Relaxed structures: P-3m1 La2O3(0001) on P63/m Si3N4(0001)

4 cells of La2O3(0001) on 1 of Si3N4(0001), with [1-210] along [11-20]; the film is strained by −3.2% and −3.2% in the plane and +4.1% along its normal. The learned potential PET-MAD placed the film on the substrate, for up to three pairs of terminations. DFT then relaxed up to 6 Å on each side of the interface, with the rest of the substrate held and the rest of the film rigid, and the same atoms of each slab alone.

The strained slab of P-3m1 La2O3(0001) alone (24 La and 36 O atoms), relaxed in r2SCAN+rVV10:
60
Lattice="7.5971 0 0 -3.7985 6.5793 0 0 0 30.24" pbc="T T F"
O 0.003 2.192 6.522
O 3.802 2.192 6.522
O -1.896 5.482 6.522
O 1.902 5.482 6.522
La 1.902 1.096 7.218
La 5.701 1.096 7.218
La 0.003 4.385 7.218
La 3.801 4.385 7.218
O 0.004 -0.001 8.785
O 3.802 -0.001 8.785
O -1.896 3.289 8.785
O 1.903 3.289 8.785
La 0.003 2.192 10.341
La 3.801 2.192 10.341
La -1.896 5.482 10.341
La 1.902 5.482 10.341
O 1.902 1.096 11.058
O 5.701 1.096 11.058
O 0.003 4.385 11.058
O 3.802 4.385 11.058
O 0.003 2.192 12.848
O 3.802 2.192 12.848
O -1.896 5.482 12.848
O 1.903 5.482 12.848
La 1.902 1.096 13.559
La 5.701 1.096 13.559
La 0.003 4.385 13.559
La 3.802 4.385 13.559
O 0.003 0 15.119
O 3.802 0 15.119
O -1.896 3.29 15.119
O 1.903 3.29 15.119
La 0.003 2.193 16.679
La 3.802 2.193 16.679
La -1.896 5.482 16.679
La 1.903 5.482 16.679
O 1.903 1.096 17.389
O 5.701 1.096 17.389
O 0.003 4.386 17.389
O 3.802 4.386 17.389
O 0.003 2.194 19.157
O 3.802 2.194 19.157
O -1.896 5.484 19.157
O 1.902 5.484 19.157
La 1.902 1.094 19.883
La 5.701 1.094 19.883
La 0.003 4.383 19.883
La 3.802 4.383 19.883
O -0.001 0.007 21.437
O 3.798 0.007 21.437
O -1.9 3.297 21.437
O 1.899 3.297 21.437
La 0.004 2.191 23.02
La 3.803 2.191 23.02
La -1.895 5.48 23.02
La 1.903 5.48 23.02
O 1.903 1.095 23.728
O 5.701 1.095 23.728
O 0.004 4.385 23.728
O 3.802 4.385 23.728
